Relaxed surfaces of Sc5Ir19P12 (P-62m)

Miller indices refer to the conventional cell with roughly a = 12.6 Å, c = 3.9 Å. A slab's termination, or an adsorbate's site, needn't be the most stable one. Unless it was free, the lattice is the bulk crystal's, which may come from another functional.

A (21-31) slab (76 Ir, 48 P and 20 Sc atoms), relaxed in r2SCAN with the first 56 atoms held:
144
Lattice="13.1337 0 0 -3.688 14.2922 0 0 0 27.0859" pbc="T T F"
Ir 3.834 8.557 11.389
P 5.716 4.43 11.471
Ir 4.986 14.12 11.521
P -2.727 11.453 11.589
Sc 8.79 8.979 11.685
Ir 10.845 1.499 11.884
P 2.114 2.488 11.922
Ir 7.083 6.409 11.9
Sc 0.496 0.054 11.984
Ir 8.294 11.879 12.087
P 8.631 2.171 12.213
Ir -0.06 3.08 12.302
Ir 10.34 4.414 12.277
Ir -1.63 6.948 12.315
Ir 1.906 5.028 12.513
Ir -1.471 9.707 12.569
Ir -0.838 12.395 12.692
Ir 3.368 0.814 12.841
Ir 2.603 10.574 12.845
Ir 4.361 3.406 12.899
Sc 1.152 7.919 13.028
P -0.276 5.378 13.104
Ir 6.005 8.656 13.097
P 4.066 12.73 13.083
Ir 4.348 6.176 13.214
P 7.238 10.635 13.581
P 0.514 10.71 13.581
Ir 1.9 13.167 13.594
Ir 7.443 0.952 13.74
P 3.792 8.876 13.812
P 12.077 1.669 13.915
Ir 9.048 6.314 13.857
P 5.354 1.657 13.989
Sc 7.143 3.96 13.97
Sc 6.727 13.517 14.004
P 10.408 8.539 14.08
Ir 4.986 10.97 14.213
Ir 9.825 2.241 14.344
P 6.867 6.844 14.295
P -1.575 13.867 14.413
Sc 9.941 11.393 14.509
Ir 11.997 3.913 14.708
P 3.265 4.902 14.745
Ir 8.235 8.823 14.723
Sc 1.647 2.468 14.807
Ir 0 0 14.911
P 9.783 4.584 15.037
Ir 1.092 5.493 15.126
Ir -1.643 6.828 15.101
Ir -0.479 9.362 15.138
Ir 3.057 7.442 15.337
Ir -0.32 12.121 15.393
Ir 4.002 0.517 15.515
Ir 4.52 3.228 15.665
Ir 5.512 5.819 15.723
Ir 3.755 12.988 15.669
Ir 3.819 3.7 7.739
Ir 2.123 1.496 7.79
P 4.413 1.533 8.042
P 4.809 5.823 7.961
P 1.607 3.849 8.085
P 6.033 11.123 8.288
Ir 6.683 1.509 8.458
P 8.2 3.529 8.572
Sc 4.377 8.545 8.582
Sc 1.128 13.283 8.639
Ir 2.529 5.921 8.774
P 9.291 8.986 8.793
P -2.746 14.152 8.817
Ir 3.895 11.57 8.886
Sc 7.632 6.432 8.982
Ir 6.065 4.131 9.109
Ir 7.101 9.323 9.115
Ir 6.06 13.287 9.13
Sc 8.689 11.786 9.322
P 3.816 13.906 9.254
Ir 12.022 0.53 9.507
Ir 10.132 4.498 9.539
Ir 9.258 1.813 9.642
Ir 0.714 2.62 9.785
Ir 10.399 7.276 9.769
Ir -2.088 9.986 9.909
P 11.597 2.843 10.001
Ir 1.39 8.169 10.04
P 2.629 10.142 10.024
Ir -1.489 12.679 9.983
Ir 3.285 0.986 10.125
Sc -0.186 5.404 10.14
Ir 3.249 3.73 10.411
Ir 4.793 6.212 10.356
P -0.753 8.217 10.591
P 6.084 8.199 10.723
Ir 0.615 10.773 10.849
P 2.533 6.475 10.945
Ir 2.593 12.83 10.944
Sc 5.952 1.527 10.987
Ir 7.893 3.917 11.107
Sc 5.504 11.127 11.143
P 7.253 13.561 11.081
P 9.247 6.041 11.209
P 0.474 13.502 11.184
Ir 5.466 8.627 15.929
Sc 2.365 10.288 15.9
P 8.855 0.924 15.977
P 0.858 7.764 15.956
Ir 7.089 10.979 16.016
Ir 6.656 1.388 16.303
Ir 8.543 3.387 16.444
P 1.648 13.089 16.406
P 8.375 13.128 16.548
Ir 10.27 8.775 16.616
P 0.05 4.134 16.825
P 5.012 11.431 16.815
Sc 11.454 1.765 16.859
P 6.457 4.162 16.904
Sc 8.469 6.499 16.851
Ir 6.179 13.477 16.97
Ir 10.938 4.571 17.102
P -1.416 11.034 17.172
Sc -1.882 13.773 17.218
Ir 1.105 2.225 17.289
P 8.187 9.363 17.334
Ir 9.519 11.343 17.27
P 3.316 1.891 17.398
Ir -0.143 6.391 17.441
Sc 2.841 5.05 17.558
P 4.403 7.566 17.719
Ir 2.128 7.939 17.862
Ir -0.369 9.14 17.898
Ir 0.691 11.72 17.937
Ir 3.994 9.91 18.048
Ir 4.784 0.175 18.113
Ir 8.631 1.385 18.297
Ir 5.187 2.918 18.3
P 11.133 7.465 18.309
Ir 6.728 7.979 18.302
Ir 5.305 5.626 18.408
Sc 3.521 12.979 18.463
P 9.815 3.398 18.745
Ir 7.646 4.216 18.894
P 1.872 10.081 18.855
P 6.528 1.276 19.167
Ir 9.854 5.837 19.164
P 7.719 6.425 19.569

A (21-30) slab (57 Ir, 36 P and 15 Sc atoms), relaxed in r2SCAN with the first 40 atoms held:
108
Lattice="3.889 0 0 0 33.1903 0 0 0 27.0485" pbc="T T F"
Sc 1.944 19.641 11.386
P 0 25.519 11.366
Ir 0 10.589 11.556
Ir 1.944 2.711 11.675
Sc 1.944 32.766 11.82
P 0 21.755 12.09
Ir 0 27.662 12.108
P 1.944 4.998 12.154
Ir 1.944 16.317 12.301
P 0 1.672 12.575
Ir 1.944 12.299 12.59
Sc 0 7.112 12.655
P 0 17.991 12.815
Ir 1.944 29.801 12.849
Ir 0 23.931 13.009
Ir 1.944 25.911 13.072
Ir 0 3.951 13.199
Ir 1.944 9.384 13.151
P 0 31.1 13.299
P 1.944 14.418 13.45
Ir 1.944 22.014 13.439
P 0 11.017 13.783
Ir 0 20.075 13.751
Ir 0 0 14.023
P 1.944 27.855 14.143
Ir 0 13.234 14.337
Ir 0 16.276 14.299
Ir 1.944 5.546 14.374
Ir 1.944 18.26 14.545
P 1.944 24.107 14.478
P 1.944 7.735 14.736
Ir 0 29.215 14.725
Sc 1.944 2.12 14.758
Ir 0 9.164 15.12
P 1.944 20.457 15.181
Sc 0 26.078 15.392
P 0 4.182 15.472
Sc 1.944 31.494 15.492
Ir 0 22.442 15.662
Ir 1.944 14.565 15.782
Ir 0 31.391 7.658
Ir 1.944 23.96 7.789
P 0 9.911 7.991
P 1.944 26.376 8.028
Sc 1.944 21.014 8.131
P 0 23.07 8.283
Ir 1.944 4.651 8.544
Sc 0 28.554 8.588
P 0 5.954 8.709
Ir 1.944 0.062 8.834
Ir 0 15.803 8.758
Ir 1.944 18.083 8.891
P 0 19.226 8.98
Ir 0 25.434 9.045
P 1.944 2.423 9.138
Ir 0 12.016 9.099
Ir 1.944 13.945 9.075
Ir 1.944 30.431 9.081
Ir 1.944 10.064 9.241
Ir 0 8.145 9.628
P 0 32.391 9.624
Ir 0 21.4 9.863
P 1.944 16.009 9.962
Ir 0 1.556 10.143
P 1.944 12.105 10.338
Ir 1.944 26.777 10.361
Ir 0 4.5 10.535
Ir 1.944 6.467 10.507
Sc 1.944 23.546 10.573
Ir 0 17.538 10.703
P 1.944 28.957 10.706
P 1.944 8.653 11.019
Ir 0 30.588 11.042
Sc 0 14.218 11.19
Sc 1.944 11.388 15.928
P 0 0.434 16.244
Ir 0 6.409 16.267
P 1.944 16.941 16.317
Ir 1.944 28.034 16.331
P 0 13.551 16.69
Ir 1.944 24.054 16.681
Ir 1.944 4.52 16.858
Ir 1.944 8.501 16.937
Sc 0 19.113 16.902
P 0 29.853 16.949
Ir 0 15.932 17.114
Ir 0 2.614 17.174
Ir 1.944 21.271 17.226
P 0 9.758 17.38
Ir 1.944 0.712 17.533
P 0 22.948 17.883
Ir 0 31.985 17.895
Ir 0 25.257 18.12
P 1.944 26.483 18.1
Ir 0 11.87 18.197
Ir 0 27.953 18.191
Ir 1.944 30.063 18.155
P 1.944 2.911 18.561
Ir 1.944 17.29 18.574
Ir 0 7.783 18.73
Sc 1.944 14.123 18.727
Sc 0 5.064 18.795
P 1.944 19.584 19.016
Ir 0 20.857 19.006
Sc 1.944 10.28 19.24
P 1.944 32.163 19.171
P 0 16.336 19.453
P 1.944 7.021 19.557

A (21-31) slab (76 Ir, 48 P and 20 Sc atoms), relaxed in r2SCAN with the first 58 atoms held:
144
Lattice="13.1337 0 0 -3.688 14.2922 0 0 0 27.1932" pbc="T T F"
Ir 9.825 2.241 11.404
P 6.867 6.844 11.354
P -1.575 13.867 11.472
Sc 9.941 11.393 11.568
Ir 11.997 3.913 11.767
P 3.265 4.902 11.805
Ir 8.235 8.823 11.783
Sc 1.647 2.468 11.867
Ir 0 0 11.97
P 9.783 4.584 12.096
Ir 1.092 5.493 12.186
Ir -1.643 6.828 12.16
Ir -0.479 9.362 12.198
Ir 3.057 7.442 12.397
Ir -0.32 12.121 12.452
Ir 4.002 0.517 12.575
Ir 4.52 3.228 12.724
Ir 3.755 12.988 12.728
Ir 5.512 5.819 12.782
Sc 2.303 10.333 12.911
P 8.906 0.852 12.966
P 0.876 7.791 12.987
Ir 7.157 11.069 12.98
Ir 5.5 8.59 13.097
Ir 6.74 1.288 13.477
P 8.389 13.049 13.464
P 1.666 13.123 13.464
Ir 8.594 3.365 13.623
Ir 10.2 8.728 13.741
P 4.943 11.29 13.695
P 0.095 4.083 13.798
Sc 11.566 1.638 13.887
P 6.505 4.071 13.872
Sc 8.294 6.373 13.853
P -1.574 10.953 13.963
Ir 6.137 13.384 14.096
Ir 10.977 4.655 14.227
P 8.019 9.257 14.178
P 3.265 1.988 14.296
Sc -2.041 13.806 14.392
Ir 0.014 6.327 14.591
P 4.417 7.315 14.628
Ir 9.386 11.236 14.606
Sc 2.799 4.882 14.691
Ir 1.152 2.414 14.794
P 10.934 6.998 14.92
Ir 2.244 7.907 15.009
Ir -0.491 9.241 14.984
Ir 0.673 11.775 15.021
Ir 4.209 9.855 15.22
Ir 4.52 0.242 15.276
Ir 5.153 2.93 15.398
Ir 5.671 5.642 15.548
Ir 8.594 1.109 15.552
Ir 6.664 8.233 15.606
Sc 3.455 12.746 15.735
P 10.057 3.265 15.79
P 2.028 10.205 15.811
Ir 3.751 3.429 7.605
P 7.182 13.547 8.202
Sc 5.781 1.914 8.271
Ir 7.73 3.88 8.378
P 5.501 4.681 8.395
P 9.241 5.922 8.484
P -2.711 11.332 8.657
P 2.054 2.424 8.817
Ir 5.048 13.951 8.79
Ir 10.87 1.398 9.019
Sc 8.695 8.722 8.97
Ir 8.268 11.746 9.028
P 8.605 1.972 9.116
Ir 7.026 6.368 9.104
Sc -3.342 14.186 9.227
Ir -0.084 2.953 9.353
Ir 11.321 6.833 9.44
Ir 10.331 4.202 9.553
Ir -1.58 9.655 9.649
Ir 2.031 4.664 9.775
P -0.259 5.218 9.833
Ir -1.001 12.374 9.792
Ir 3.271 0.822 9.889
P 3.801 12.459 9.928
Ir 4.436 3.362 10.083
Ir 2.575 10.447 10.134
Ir 4.392 6.16 10.228
Sc 0.813 7.792 10.209
Ir 5.878 8.586 10.323
P 3.604 8.454 10.374
P 0.395 10.629 10.465
P 7.135 10.559 10.556
Ir 7.465 0.902 10.822
Ir 1.771 13.159 10.75
Sc 7.126 3.865 10.947
P 5.332 1.48 10.958
P 12.071 1.676 10.972
Ir 9.057 6.338 10.967
Sc 6.624 13.449 10.986
P 10.387 8.436 11.078
Ir 4.972 11.007 11.318
Ir 6.622 11.034 15.825
Ir 8.258 13.397 15.888
Ir 7.859 3.805 16.192
P 0.046 1.156 16.284
P 6.498 1.245 16.309
Ir 9.746 5.794 16.377
Ir -1.698 11.251 16.493
P 1.304 6.561 16.625
Sc 9.65 8.933 16.716
P 6.125 13.782 16.663
Sc -0.42 4.094 16.782
P 7.655 6.562 16.781
Ir 10.928 1.524 16.938
Ir -0.973 6.982 17.017
P -0.282 13.47 17.04
Sc 2.795 2.06 17.216
P 4.497 4.383 17.228
Ir 0.982 8.823 17.332
P 9.36 11.806 17.261
Ir -2.472 13.791 17.311
Sc 4.043 7.493 17.453
P 5.577 9.953 17.609
Ir 2.358 4.916 17.701
Ir 3.293 10.278 17.753
Ir 0.817 11.585 17.773
Ir 1.83 14.173 17.828
Ir 5.082 12.295 17.896
Ir 5.91 2.602 18.008
Ir 6.365 5.357 18.184
P -0.821 9.931 18.23
Ir 7.907 10.407 18.203
Ir 9.703 3.681 18.27
Ir 6.567 8.041 18.302
Sc 8.38 1.009 18.448
Ir 0.075 1.795 18.474
P 2.97 12.477 18.713
P 11.063 5.955 18.768
Ir 8.851 6.545 18.84
P 1.183 3.634 19.149
P 7.606 3.693 19.107
Ir 10.966 8.322 19.052
Sc 0.606 6.469 19.189
P 10.973 2.005 19.293
Ir -1.004 4.117 19.486
P 8.803 8.804 19.482
